Relaxed crystal structures

TiFe3Co8Al4 (Pm-3m), relaxed in r2SCAN:
{"group": "Pm-3m", "cell": {"a": 5.698}, "sites": [["Co", "8g", 0.2521, 0.2521, 0.2521], ["Ti", "1a", 0, 0, 0], ["Fe", "3c", 0, 0.5, 0.5], ["Al", "1b", 0.5, 0.5, 0.5], ["Al", "3d", 0.5, 0, 0]]}

Fe3Co8Be2Si3 (Pm-3m), relaxed in r2SCAN:
{"group": "Pm-3m", "cell": {"a": 5.481}, "sites": [["Co", "8g", 0.2484, 0.2484, 0.2484], ["Be", "1a", 0, 0, 0], ["Fe", "3c", 0, 0.5, 0.5], ["Be", "1b", 0.5, 0.5, 0.5], ["Si", "3d", 0.5, 0, 0]]}

HfFe3Co8Al4 (Pm-3m), relaxed in r2SCAN:
{"group": "Pm-3m", "cell": {"a": 5.754}, "sites": [["Co", "8g", 0.2564, 0.2564, 0.2564], ["Hf", "1a", 0, 0, 0], ["Fe", "3c", 0, 0.5, 0.5], ["Al", "1b", 0.5, 0.5, 0.5], ["Al", "3d", 0.5, 0, 0]]}

ScMn3Co8Si4 (Pm-3m), relaxed in r2SCAN:
{"group": "Pm-3m", "cell": {"a": 5.646}, "sites": [["Co", "8g", 0.2546, 0.2546, 0.2546], ["Sc", "1a", 0, 0, 0], ["Mn", "3c", 0, 0.5, 0.5], ["Si", "1b", 0.5, 0.5, 0.5], ["Si", "3d", 0.5, 0, 0]]}

TiFe3Co8Al4 (R-3m), relaxed in r2SCAN:
{"group": "R-3m", "cell": {"a": 4.026, "c": 39.528}, "sites": [["Ti", "3a", 0, 0, 0], ["Co", "6c", 0, 0, 0.0634], ["Al", "6c", 0, 0, 0.1256], ["Co", "6c", 0, 0, 0.1875], ["Fe", "6c", 0, 0, 0.2492], ["Co", "6c", 0, 0, 0.312], ["Al", "6c", 0, 0, 0.3764], ["Co", "6c", 0, 0, 0.438], ["Fe", "3b", 0, 0, 0.5]]}

TiFe3Co8Al4 (P4/mmm), relaxed in r2SCAN:
{"group": "P4/mmm", "cell": {"a": 4.028, "c": 11.402}, "sites": [["Ti", "1a", 0, 0, 0], ["Al", "1c", 0.5, 0.5, 0], ["Co", "4i", 0, 0.5, 0.1293], ["Fe", "2h", 0.5, 0.5, 0.253], ["Al", "2g", 0, 0, 0.2548], ["Co", "4i", 0, 0.5, 0.3764], ["Fe", "1b", 0, 0, 0.5], ["Al", "1d", 0.5, 0.5, 0.5]]}
